Relaxed point defects in BaCuYS3 (Cmcm)

Each is one defect in a periodic cell, named by the atoms that it adds and removes. Nearby atoms may have rearranged, and its site needn't be the most stable one. Unless it was free, the lattice is the bulk crystal's, which may come from another functional.

Y in place of one S atom (Ba10Cu10S29Y11, charge +3), loosely relaxed in r2SCAN+rVV10:
60
Lattice="0 0 10.1897 -9.9877 -6.7109 0 9.9877 -6.7109 0" pbc="T T T"
Y -5.924 -6.774 0.024
Y 5.927 -6.777 0.023
Y -1.98 -6.68 0.087
Y 1.979 -6.683 0.086
S -2.105 -11.745 0.535
S 2.105 -11.745 0.54
S -3.942 -4.961 0.719
S 3.942 -4.963 0.715
S 0.002 -4.962 0.77
Ba -0.007 -10.043 1.529
Ba -4.006 -9.931 2.528
Ba 4.011 -9.935 2.529
S -6.023 -7.482 2.619
S 6.024 -7.482 2.618
Cu -8.025 -6.155 2.566
Cu -4.032 -6.219 2.629
Cu 4.043 -6.214 2.628
Cu 8.025 -6.154 2.563
Ba -1.975 -3.184 2.572
Ba 1.976 -3.183 2.571
S 0 -0.74 2.571
Cu 0.001 -6.276 2.702
S -1.836 -7.72 2.78
S 1.826 -7.733 2.783
S -1.827 -11.366 4.435
S 1.832 -11.37 4.444
S -4.054 -4.829 4.483
S 0.002 -4.839 4.525
S 4.058 -4.829 4.481
Y 0.009 -9.331 4.586
Y 0.001 -13.394 5.135
Y -5.969 -6.709 5.168
Y 5.972 -6.707 5.168
Y -2.11 -6.449 5.178
Y 2.114 -6.447 5.175
S -1.993 -1.71 5.731
S 1.997 -1.712 5.735
S -3.948 -8.428 5.769
S 3.952 -8.427 5.766
Cu 0.009 -7.592 7.033
Ba -0.004 -3.452 7.644
S 0 -12.509 7.666
Cu -3.969 -7.169 7.716
Cu 3.969 -7.17 7.714
Cu -7.997 -7.142 7.664
Cu 7.999 -7.142 7.663
S -5.956 -5.872 7.689
S -1.961 -5.896 7.726
S 1.961 -5.896 7.724
S 5.957 -5.872 7.688
Ba -3.977 -3.439 7.67
Ba 3.987 -3.436 7.674
Ba -2.114 -10.195 7.815
Ba 2.111 -10.196 7.814
S -0.001 -8.381 9.29
S -3.947 -8.51 9.645
S 3.948 -8.512 9.642
S -2.017 -1.813 9.554
S 2.017 -1.812 9.555
Y 0 -0.128 10.144

Y in place of one S atom (Ba10Cu10S29Y11, charge +5), relaxed in r2SCAN+rVV10:
60
Lattice="0 0 10.1897 -9.9877 -6.7109 0 9.9877 -6.7109 0" pbc="T T T"
Y -5.999 -6.709 0.007
Y 6.001 -6.712 0.006
Y -2.048 -6.631 0.077
Y 2.051 -6.63 0.076
S -2.009 -11.669 0.613
S 2.012 -11.665 0.609
S -4.014 -4.899 0.634
S 0.002 -4.945 0.644
S 4.019 -4.899 0.632
Ba 0.002 -9.876 1.962
S 0.001 -0.833 2.43
Ba -4.004 -9.902 2.529
Ba 4.004 -9.905 2.527
Cu -8.023 -6.271 2.506
Cu 8.022 -6.274 2.507
Cu -4.013 -6.201 2.547
Cu 4.013 -6.202 2.547
Ba -2 -3.237 2.459
Ba 2.003 -3.236 2.457
S 1.982 -7.55 2.627
S -6.02 -7.506 2.57
S -1.98 -7.547 2.628
S 6.019 -7.506 2.569
Cu 0.003 -6.254 2.595
S -1.877 -11.615 4.378
S 1.874 -11.607 4.379
S 4.087 -4.85 4.446
S -4.085 -4.849 4.445
S 0.001 -4.917 4.497
Y -2.156 -6.452 5.049
Y 2.159 -6.452 5.046
Y 0.002 -0.342 5.002
Y -5.924 -6.786 5.122
Y 5.925 -6.788 5.122
Y -0.007 -10.43 5.539
S -2.046 -1.815 5.731
S 2.049 -1.814 5.731
S -3.829 -8.502 5.77
S 3.839 -8.499 5.771
S 0 -12.358 7.408
Cu -7.974 -7.131 7.579
Cu 7.973 -7.132 7.578
S -5.952 -5.898 7.626
S -1.996 -5.918 7.645
S 1.998 -5.922 7.645
S 5.952 -5.897 7.627
Cu -4.015 -7.215 7.681
Cu 4.016 -7.215 7.687
Ba -3.98 -3.453 7.674
Ba 0.002 -3.465 7.686
Ba 3.981 -3.452 7.676
Cu 0.002 -6.924 7.819
Ba -2.28 -10.187 8.142
Ba 2.28 -10.182 8.129
S -0.001 -8.48 9.415
S -1.973 -1.732 9.483
S 1.975 -1.731 9.483
S -4.045 -8.435 9.682
S 4.046 -8.443 9.685
Y 0.001 -0.017 10.077

Y in place of one S atom (Ba10Cu10S29Y11, charge -1), loosely relaxed in r2SCAN+rVV10:
60
Lattice="0 0 10.1897 -9.9877 -6.7109 0 9.9877 -6.7109 0" pbc="T T T"
Y -6.036 -6.684 0.046
Y 6.034 -6.685 0.037
Y -2.011 -6.651 0.078
Y 2.017 -6.657 0.074
S -2.069 -11.489 0.596
S 2.07 -11.484 0.592
S -4.007 -4.91 0.699
S 4.007 -4.907 0.697
S 0.004 -4.824 0.788
Y 0 -2.032 1.245
Cu -8.302 -6.522 2.332
Cu 8.303 -6.524 2.337
S -5.925 -7.577 2.55
S 5.923 -7.579 2.543
Ba -3.979 -9.987 2.588
Ba 0.004 -9.996 2.571
Ba 3.976 -9.99 2.585
S -1.976 -7.547 2.608
S 1.979 -7.545 2.607
Cu -3.993 -6.273 2.606
Cu 3.994 -6.273 2.603
Cu 0 -6.249 2.639
Ba -2.166 -3.335 2.912
Ba 2.168 -3.339 2.914
S -1.984 -11.748 4.304
S 1.988 -11.748 4.305
S -4.038 -4.989 4.573
S 0 -4.989 4.584
S 4.043 -4.984 4.569
Y 0.003 -0.132 4.734
Y -6.021 -6.73 5.084
Y 6.023 -6.728 5.075
Y -2.003 -6.752 5.171
Y 2.007 -6.75 5.17
S -2.015 -1.811 5.744
S 2.011 -1.81 5.742
S -4.008 -8.515 5.79
S 0.002 -8.511 5.815
S 4.011 -8.519 5.784
S -0.001 -12.514 7.37
Ba 0.002 -3.448 7.519
Cu -8.024 -7.091 7.589
Cu 8.027 -7.09 7.588
S 6.009 -5.854 7.643
Ba -2.013 -10.12 7.68
Ba 2.014 -10.121 7.681
Cu -4.012 -7.146 7.677
Cu 0 -7.139 7.71
Cu 4.007 -7.146 7.67
S -6.013 -5.851 7.651
S -2.007 -5.837 7.707
S 2.005 -5.836 7.704
Ba -4.011 -3.436 7.714
Ba 4.013 -3.434 7.723
S -1.924 -1.724 9.489
S 1.92 -1.734 9.483
S -4.004 -8.441 9.599
S 0 -8.429 9.628
S 4.005 -8.441 9.594
Y 0.001 -12.991 10.005

Y in place of one S atom (Ba10Cu10S29Y11, charge +2, atomic moments summing to 0.6 μB), loosely relaxed in r2SCAN+rVV10:
60
Lattice="0 0 10.1897 -9.9877 -6.7109 0 9.9877 -6.7109 0" pbc="T T T"
Y -5.927 -6.771 0.027
Y 5.931 -6.774 0.026
Y -1.986 -6.669 0.08
Y 1.986 -6.671 0.079
S -2.094 -11.745 0.549
S 2.095 -11.745 0.549
S -3.958 -4.953 0.717
S 3.96 -4.955 0.714
S 0.002 -4.949 0.756
Ba -0.001 -9.985 1.539
Ba -3.997 -9.933 2.536
Ba 4 -9.934 2.539
S -6.015 -7.497 2.617
S 6.015 -7.498 2.615
Cu -8.027 -6.171 2.564
Cu -4.029 -6.218 2.628
Cu 4.036 -6.217 2.626
Cu 8.026 -6.172 2.564
Ba -1.993 -3.195 2.575
Ba 1.995 -3.196 2.573
S 0.001 -0.773 2.58
Cu 0.001 -6.272 2.684
S -1.857 -7.695 2.755
S 1.854 -7.702 2.755
S -1.878 -11.448 4.455
S 1.875 -11.446 4.458
S -4.054 -4.831 4.483
S 0.002 -4.805 4.493
S 4.056 -4.833 4.479
Y -0.002 -9.414 4.651
Y 0.001 -13.414 5.144
Y -5.97 -6.697 5.163
Y 5.975 -6.694 5.161
Y -2.072 -6.457 5.172
Y 2.075 -6.459 5.168
S -2.004 -1.725 5.742
S 2.008 -1.724 5.743
S -3.94 -8.423 5.766
S 3.943 -8.422 5.761
Cu 0.005 -7.508 7.042
S 0 -12.551 7.681
Cu -7.991 -7.155 7.674
Cu -3.97 -7.158 7.711
Cu 3.97 -7.16 7.708
Cu 7.993 -7.156 7.674
S -5.966 -5.869 7.691
S 1.993 -5.852 7.724
S 5.968 -5.87 7.689
S -1.993 -5.85 7.725
Ba 0.002 -3.453 7.652
Ba -4.01 -3.429 7.666
Ba 4.012 -3.432 7.666
Ba -2.072 -10.189 7.785
Ba 2.075 -10.189 7.779
S 0 -8.343 9.283
S -3.942 -8.504 9.636
S 3.942 -8.505 9.634
S -2.022 -1.821 9.567
S 2.025 -1.82 9.568
Y 0.002 -0.125 10.164

Y in place of one S atom (Ba10Cu10S29Y11, charge +4, atomic moments summing to 0.4 μB), loosely relaxed in r2SCAN+rVV10:
60
Lattice="0 0 10.1897 -9.9877 -6.7109 0 9.9877 -6.7109 0" pbc="T T T"
Y -5.998 -6.7 0.005
Y 5.999 -6.702 0.005
Y -2.024 -6.629 0.064
Y 2.026 -6.629 0.064
S -2.014 -11.659 0.608
S 2.015 -11.655 0.606
S -4.006 -4.898 0.642
S 4.008 -4.897 0.642
S 0.001 -4.925 0.663
Ba 0 -9.875 1.973
S 0.001 -0.825 2.436
Cu -8.022 -6.259 2.504
Cu 8.021 -6.261 2.506
Ba -2 -3.243 2.504
Ba 2.001 -3.242 2.504
Ba -4.02 -9.92 2.553
Ba 4.022 -9.922 2.551
S -1.983 -7.568 2.604
S 1.984 -7.571 2.605
S -6.022 -7.502 2.569
S 6.022 -7.501 2.569
Cu 0.002 -6.262 2.597
Cu -3.99 -6.214 2.554
Cu 3.991 -6.214 2.554
S -1.874 -11.589 4.381
S 1.873 -11.587 4.384
S -4.029 -4.891 4.467
S 0.001 -4.92 4.489
S 4.03 -4.892 4.468
Y 0.001 -0.304 5.008
Y -5.926 -6.759 5.121
Y 5.928 -6.76 5.122
Y -2.088 -6.561 5.072
Y 2.089 -6.561 5.07
Y -0.003 -10.331 5.541
S -2.031 -1.791 5.733
S 2.034 -1.792 5.732
S -3.906 -8.511 5.776
S 3.911 -8.509 5.776
S 0.001 -12.326 7.408
Cu 0.003 -7.168 7.618
Cu -7.972 -7.105 7.581
Cu 7.977 -7.102 7.581
S -1.965 -5.95 7.648
S 1.969 -5.953 7.649
S -5.965 -5.859 7.63
S 5.966 -5.86 7.631
Cu -4.025 -7.196 7.683
Cu 4.028 -7.197 7.687
Ba -3.94 -3.464 7.66
Ba 0.001 -3.486 7.68
Ba 3.943 -3.464 7.659
Ba -2.23 -10.124 8.112
Ba 2.232 -10.117 8.102
S 0 -8.451 9.483
S -1.971 -1.718 9.478
S 1.973 -1.718 9.478
S -4.051 -8.432 9.671
S 4.051 -8.439 9.674
Y 0.001 -0.002 10.069

Y in place of one Ba atom (Ba9Cu10S30Y11, charge +1), loosely relaxed in r2SCAN+rVV10:
60
Lattice="0 0 10.1897 -9.9877 -6.7109 0 9.9877 -6.7109 0" pbc="T T T"
Y 0 -0.008 0.001
S 0.001 -4.949 0.645
S -1.897 -11.509 0.689
S 1.9 -11.508 0.692
S -3.981 -4.936 0.666
S 3.982 -4.937 0.666
Y -0.001 -9.791 1.776
S -1.875 -7.77 2.5
S 1.876 -7.772 2.499
S -6.017 -7.534 2.541
S 6.018 -7.531 2.54
Cu -3.976 -6.301 2.536
Cu 0.001 -6.336 2.521
Cu 3.975 -6.303 2.536
Ba -4.008 -9.981 2.627
Ba 4.015 -9.982 2.63
Cu -8.043 -6.184 2.562
Cu 8.044 -6.181 2.561
Ba -1.973 -3.244 2.575
Ba 1.971 -3.244 2.574
S 0 -0.833 2.552
S 1.975 -11.575 4.45
S -3.94 -4.986 4.435
S -0.001 -4.996 4.416
S 3.94 -4.985 4.433
S -1.977 -11.576 4.452
Y -0.001 -13.344 5.087
Y -1.977 -6.779 5.076
Y 1.976 -6.778 5.076
Y -6.023 -6.683 5.093
Y 6.024 -6.682 5.092
S -4.027 -8.488 5.728
S 4.028 -8.487 5.726
S -1.984 -1.754 5.734
S 1.984 -1.753 5.734
S 0 -8.519 5.767
Ba -2.01 -10.151 7.583
Ba 2.011 -10.15 7.58
Cu -4.006 -7.156 7.637
Cu 4.007 -7.156 7.635
Cu 0.001 -7.15 7.613
S -1.988 -5.875 7.629
S 1.989 -5.873 7.628
Ba -3.971 -3.432 7.631
Ba 0 -3.432 7.627
Ba 3.97 -3.431 7.633
S 0 -12.538 7.662
Cu -7.991 -7.145 7.651
Cu 7.991 -7.145 7.652
S -5.991 -5.828 7.65
S 5.99 -5.827 7.65
S -4.019 -8.469 9.553
S 0 -8.527 9.555
S 4.019 -8.47 9.55
S -1.997 -1.749 9.569
S 1.996 -1.748 9.569
Y -5.995 -6.695 10.188
Y -2.027 -6.684 10.183
Y 2.028 -6.685 10.181
Y 5.995 -6.697 10.188

Y in place of one Cu atom (Ba10Cu9S30Y11, charge +2), relaxed in r2SCAN+rVV10:
60
Lattice="0 0 10.1897 -9.9877 -6.7109 0 9.9877 -6.7109 0" pbc="T T T"
S 0 -4.875 0.539
S -1.996 -11.634 0.627
S 2 -11.633 0.629
S -3.99 -4.919 0.622
S 3.994 -4.921 0.62
Ba 0.001 -10.15 2.546
Ba -4.043 -10.061 2.546
Ba 4.048 -10.058 2.544
S -2.19 -7.658 2.545
S 2.194 -7.657 2.545
S -5.977 -7.54 2.546
S 5.98 -7.538 2.544
Y 0.002 -6.399 2.544
Cu -7.975 -6.255 2.546
Cu 7.978 -6.256 2.544
Cu -4.039 -6.21 2.545
Cu 4.04 -6.208 2.546
Ba -2.039 -3.144 2.545
Ba 2.043 -3.145 2.544
S 0.002 -0.826 2.545
S -1.997 -11.634 4.462
S 2 -11.634 4.463
S -3.991 -4.921 4.47
S 0.002 -4.876 4.548
S 3.992 -4.919 4.469
Y -6.026 -6.703 5.102
Y 6.029 -6.701 5.1
Y 0.002 -0.005 5.103
Y -2.151 -6.748 5.199
Y 2.153 -6.746 5.199
S 4.038 -8.514 5.748
S 0.003 -8.404 5.662
S -1.994 -1.78 5.725
S 1.998 -1.78 5.726
S -4.034 -8.515 5.75
S 0.002 -12.567 7.64
Ba -1.991 -10.175 7.642
Ba 1.994 -10.175 7.636
Cu -7.985 -7.16 7.641
Cu -4.018 -7.17 7.641
Cu 0.001 -7.161 7.641
Cu 4.02 -7.17 7.639
Cu 7.988 -7.159 7.639
S -5.997 -5.843 7.641
S -2 -5.828 7.639
S 2.003 -5.828 7.639
S 5.999 -5.843 7.638
Ba -3.986 -3.443 7.639
Ba 0.002 -3.388 7.64
Ba 3.986 -3.441 7.64
S -4.035 -8.514 9.531
S 4.038 -8.515 9.529
S 0.001 -8.404 9.616
S -1.995 -1.78 9.553
S 1.997 -1.779 9.555
Y -2.15 -6.746 10.08
Y 2.155 -6.748 10.079
Y -6.026 -6.701 10.18
Y 6.03 -6.701 10.178
Y 0.002 -0.005 10.177

Cu in place of one S atom (Ba10Cu11S29Y10, charge +1), loosely relaxed in r2SCAN+rVV10:
60
Lattice="0 0 10.1897 -9.9877 -6.7109 0 9.9877 -6.7109 0" pbc="T T T"
Y -1.999 -6.715 0.019
Y 1.999 -6.717 0.02
S -2.011 -11.665 0.607
S 2.011 -11.663 0.609
S -3.986 -4.945 0.639
S 3.985 -4.944 0.639
S 0.003 -4.961 0.652
Ba -0.001 -10.021 2.354
Ba -3.989 -9.968 2.531
Ba 3.996 -9.969 2.531
Cu -3.975 -6.262 2.548
Cu 3.979 -6.263 2.547
Ba -1.974 -3.251 2.523
Ba 1.975 -3.249 2.522
S 0.002 -0.829 2.545
S -5.995 -7.554 2.554
S -1.978 -7.59 2.584
S 1.982 -7.596 2.585
S 5.997 -7.553 2.553
Cu 0.011 -6.281 2.595
Cu -7.982 -6.237 2.555
Cu 7.985 -6.236 2.556
S -4.019 -4.899 4.445
S 4.023 -4.898 4.442
S -1.966 -11.588 4.457
S 1.966 -11.588 4.457
S 0.001 -4.928 4.477
Y 0.002 -13.403 5.092
Y -6.02 -6.708 5.101
Y 6.021 -6.709 5.1
Y -2.087 -6.605 5.074
Y 2.091 -6.604 5.071
Cu 0.003 -8.647 5.611
S -3.977 -8.478 5.731
S 3.978 -8.478 5.727
S -1.991 -1.77 5.726
S 1.995 -1.769 5.727
S 0.002 -12.546 7.641
Cu -7.992 -7.158 7.64
Cu -3.996 -7.175 7.649
Cu -0.002 -7.184 7.583
Cu 3.994 -7.177 7.648
Cu 7.995 -7.158 7.639
S -5.978 -5.86 7.645
S -1.97 -5.897 7.64
S 1.97 -5.901 7.641
S 5.98 -5.863 7.643
Ba -3.984 -3.443 7.638
Ba 0.002 -3.447 7.628
Ba 3.979 -3.446 7.639
Ba -2.05 -10.184 7.736
Ba 2.053 -10.184 7.735
S -0.001 -8.495 9.498
S -1.997 -1.79 9.543
S 1.998 -1.79 9.544
S -3.999 -8.498 9.567
S 3.998 -8.5 9.566
Y -5.986 -6.727 10.188
Y 5.986 -6.729 10.186
Y 0.001 -0.029 10.174

Cu in place of one Ba atom (Ba9Cu11S30Y10, charge -1), loosely relaxed in r2SCAN+rVV10:
60
Lattice="0 0 10.1897 -9.9877 -6.7109 0 9.9877 -6.7109 0" pbc="T T T"
Y -5.995 -6.715 0.011
Y -2.021 -6.686 0.048
Y 2.02 -6.685 0.049
Y 5.995 -6.715 0.011
Y 0 -0.084 0.016
Cu 0.001 -10.492 0.361
S -1.939 -11.646 0.626
S 1.94 -11.647 0.626
S 0 -4.903 0.633
S -4.042 -4.912 0.654
S 4.043 -4.913 0.655
S -5.975 -7.577 2.546
S 5.977 -7.575 2.547
Ba -3.807 -9.956 2.595
Ba 3.808 -9.956 2.593
S -1.95 -7.536 2.56
S 1.951 -7.535 2.561
Cu -8.024 -6.253 2.562
Cu -3.958 -6.26 2.561
Cu 3.958 -6.26 2.562
Cu 8.026 -6.251 2.562
Cu 0 -6.207 2.56
Ba -2.039 -3.276 2.573
Ba 2.041 -3.276 2.573
S 0 -0.9 2.562
S -2 -11.68 4.495
S 2.001 -11.679 4.493
S -4.016 -4.922 4.474
S 0 -4.891 4.486
S 4.015 -4.922 4.476
Y 0.001 -13.386 5.086
Y -6.006 -6.707 5.091
Y -1.981 -6.704 5.089
Y 1.982 -6.705 5.09
Y 6.006 -6.708 5.092
S -3.987 -8.481 5.739
S 3.988 -8.481 5.74
S -1.997 -1.791 5.747
S 1.999 -1.791 5.747
S 0 -8.458 5.764
Ba -1.993 -10.155 7.563
Ba 1.992 -10.155 7.562
Cu 0 -7.148 7.631
Ba -4.005 -3.448 7.641
Ba 0 -3.45 7.628
Ba 4.005 -3.448 7.64
S 0 -12.58 7.667
Cu -7.99 -7.169 7.654
Cu -3.987 -7.157 7.654
Cu 3.987 -7.157 7.655
Cu 7.989 -7.17 7.655
S -5.992 -5.86 7.656
S 5.992 -5.859 7.657
S -1.999 -5.845 7.668
S 1.999 -5.845 7.669
S -3.986 -8.489 9.559
S 0 -8.472 9.579
S 3.984 -8.489 9.559
S -2.017 -1.806 9.556
S 2.016 -1.806 9.555

Cu in place of one Y atom (Ba10Cu11S30Y9, charge -2), loosely relaxed in r2SCAN+rVV10:
60
Lattice="0 0 10.1897 -9.9877 -6.7109 0 9.9877 -6.7109 0" pbc="T T T"
Cu -8.975 -6.951 0.507
S -2.166 -11.557 0.632
S 2.099 -11.606 0.612
S -0.014 -4.928 0.635
S 3.936 -4.943 0.643
S -3.977 -4.94 0.65
Ba -0.034 -10.126 2.356
Ba -4.033 -9.997 2.546
S -1.988 -7.605 2.542
S 1.942 -7.614 2.538
S 5.942 -7.558 2.54
Cu -3.96 -6.271 2.548
Cu -0.022 -6.264 2.54
Cu 3.918 -6.279 2.539
Cu 7.911 -6.22 2.503
Ba -1.986 -3.178 2.464
Ba 1.944 -3.198 2.518
S -0.049 -0.748 2.456
Ba 3.992 -9.974 2.55
S -5.964 -7.57 2.558
Cu -7.854 -6.205 2.611
S -3.989 -4.929 4.441
S -0.025 -4.915 4.426
S 3.943 -4.935 4.442
S -2.036 -11.629 4.456
S 1.998 -11.616 4.471
Y -5.997 -6.711 5.1
Y -1.994 -6.709 5.089
Y 1.948 -6.711 5.086
Y 5.975 -6.708 5.08
Y 9.961 -6.699 5.104
S -3.987 -8.487 5.741
S -0.026 -8.497 5.746
S 3.948 -8.478 5.724
S -2.027 -1.782 5.694
S 2 -1.786 5.713
Cu -7.995 -7.153 7.64
Cu -0.021 -7.152 7.632
Cu -3.968 -7.143 7.633
Cu 3.921 -7.139 7.63
S -5.99 -5.853 7.632
S 5.944 -5.857 7.616
S -1.992 -5.809 7.634
S 1.946 -5.801 7.631
Ba -4.036 -3.418 7.611
Ba 3.994 -3.43 7.631
S -0.02 -12.651 7.685
Ba -1.979 -10.25 7.712
Ba 1.941 -10.227 7.659
Cu 7.961 -7.18 7.66
Ba -0.039 -3.301 7.79
S -3.976 -8.474 9.528
S -0.013 -8.483 9.54
S 3.936 -8.477 9.528
S -2.161 -1.855 9.522
S 2.1 -1.827 9.551
Y -5.983 -6.707 10.178
Y -2.007 -6.71 10.181
Y 1.989 -6.706 10.18
Y 6.037 -6.706 10.172

Cu in place of one Y atom (Ba10Cu11S30Y9, charge -1, atomic moments summing to 0.9 μB), loosely relaxed in r2SCAN+rVV10:
60
Lattice="0 0 10.1897 -9.9877 -6.7109 0 9.9877 -6.7109 0" pbc="T T T"
Y -5.953 -6.709 0.006
Cu -9.003 -6.956 0.442
S -2.155 -11.561 0.631
S 2.063 -11.634 0.624
S -0.01 -4.927 0.634
S 3.941 -4.94 0.635
S -3.988 -4.934 0.656
Ba -0.041 -10.083 2.386
S -0.017 -0.729 2.428
Ba -4.032 -9.999 2.546
S -1.996 -7.593 2.544
S 1.953 -7.6 2.536
S 5.964 -7.557 2.53
Cu -0.024 -6.261 2.542
Cu 3.943 -6.276 2.532
Cu 7.96 -6.23 2.474
Ba -1.987 -3.2 2.466
Ba 1.96 -3.242 2.545
Ba 3.994 -9.963 2.562
S -5.982 -7.568 2.567
Cu -3.979 -6.269 2.553
Cu -7.878 -6.208 2.61
S -2.027 -11.644 4.441
S -3.996 -4.927 4.448
S -0.026 -4.915 4.433
S 3.949 -4.939 4.443
S 1.998 -11.617 4.48
Y -0.024 -13.397 5.104
Y -5.99 -6.705 5.111
Y -1.998 -6.707 5.092
Y 1.949 -6.712 5.085
Y 5.97 -6.708 5.073
S -3.993 -8.484 5.742
S -0.029 -8.494 5.739
S 3.95 -8.478 5.718
S -2.017 -1.769 5.68
S 1.989 -1.766 5.743
Ba 1.934 -10.201 7.647
Cu -0.023 -7.153 7.633
Cu -3.986 -7.15 7.642
Cu 3.943 -7.145 7.631
S 5.957 -5.86 7.609
S -2.005 -5.823 7.639
S 1.954 -5.816 7.631
Ba -4.035 -3.419 7.61
Ba 4.003 -3.449 7.613
S -0.032 -12.644 7.687
Ba -1.984 -10.22 7.702
Cu 7.98 -7.182 7.659
Cu -8.041 -7.14 7.69
S -6.009 -5.859 7.656
Ba -0.053 -3.342 7.753
S -3.986 -8.477 9.54
S -0.016 -8.48 9.545
S 3.937 -8.487 9.528
S -2.14 -1.844 9.515
S 2.09 -1.837 9.55
Y -2.003 -6.707 10.186
Y 1.991 -6.707 10.179
Y 6.033 -6.705 10.164
